Relaxed point defects in NiZnW2O8 (P2/c)

Each is one defect in a periodic cell, named by the atoms that it adds and removes. Nearby atoms may have rearranged, and its site needn't be the most stable one. Unless it was free, the lattice is the bulk crystal's, which may come from another functional.

One O vacancy (Ni8O63W16Zn8, net moment 18 μB), relaxed in r2SCAN+U:
95
Lattice="-9.2858 -5.6956 0.0216 18.5717 0 -0.0433 -0.0231 5.6956 9.8377" pbc="T T T"
O -3.352 -3.477 0.278
O 1.303 -3.481 0.332
O 10.561 -3.496 0.309
O 5.958 -3.445 0.3
O 15.068 -0.76 0.434
O 10.388 -0.728 0.444
O 1.118 -0.727 0.47
O 5.752 -0.649 0.526
Zn -4.725 -4.654 1.1
Ni -0.02 -4.806 1.199
Ni 9.269 -4.821 1.209
Zn 4.654 -4.72 1.205
W -2.289 -1.877 1.237
W 2.305 -1.838 1.24
W 6.953 -1.816 1.188
W 11.584 -1.835 1.199
O 12.778 -0.732 1.942
O -1.285 -3.477 1.998
O -1.12 -0.704 1.968
O 3.524 -0.718 1.97
O 8.135 -0.702 1.959
O -5.943 -3.483 2.131
O 3.309 -3.469 2.148
O 7.971 -3.462 2.094
O -3.324 -2.282 2.762
O 10.598 -2.284 2.762
O 1.289 -2.245 2.794
O 5.942 -2.234 2.758
O 1.135 0.673 2.922
O 10.388 0.656 2.88
O 15.052 0.693 2.889
Ni 9.286 -0.958 3.645
W 16.26 1.795 3.623
Zn -4.642 -1.051 3.675
Zn 4.551 -1.146 3.701
Ni -0.006 -0.897 3.671
W 2.326 1.783 3.688
W 11.551 1.772 3.669
W 7.172 1.897 3.762
O 8.197 0.549 4.411
O -1.128 0.684 4.431
O 3.587 0.674 4.351
O 12.753 0.672 4.404
O 7.983 -2.273 4.548
O -5.968 -2.285 4.611
O 3.277 -2.304 4.618
O -1.34 -2.131 4.587
O 1.317 2.159 5.244
O 10.531 2.197 5.216
O 15.22 2.243 5.162
O 5.774 -0.708 5.295
O 5.974 2.276 5.294
O 10.392 -0.756 5.359
O -3.567 -0.671 5.41
O 1.101 -0.716 5.383
W 6.953 -1.824 6.08
Ni 9.253 0.85 6.112
Ni -0.028 0.868 6.142
Zn 4.665 1.007 6.109
Zn 13.896 1.014 6.104
W -6.993 -1.857 6.177
W -2.406 -1.801 6.165
W 2.268 -1.838 6.165
O -5.815 -0.733 6.906
O -1.153 -0.716 6.899
O 3.481 -0.735 6.876
O 8.135 -0.726 6.875
O -1.329 2.209 7.003
O 7.969 2.224 7.043
O 12.548 2.218 7.025
O 3.307 2.212 7.058
O 15.21 3.435 7.594
O 1.274 3.432 7.707
O 10.536 3.441 7.694
O 5.923 3.465 7.714
O 1.097 0.671 7.848
O 5.764 0.698 7.838
O 10.342 0.666 7.816
O -3.548 0.7 7.853
W -2.323 1.807 8.571
W 2.283 1.787 8.613
W 6.97 1.798 8.575
W 11.512 1.794 8.574
Zn 4.596 4.691 8.604
Zn 13.928 4.66 8.586
Ni -0.042 4.754 8.603
Ni 9.242 4.78 8.572
O -5.855 0.66 9.319
O -1.152 0.673 9.328
O 8.138 0.677 9.349
O 3.48 0.676 9.351
O -1.345 3.437 9.447
O 3.301 3.427 9.521
O 12.566 3.414 9.483
O 7.944 3.472 9.477
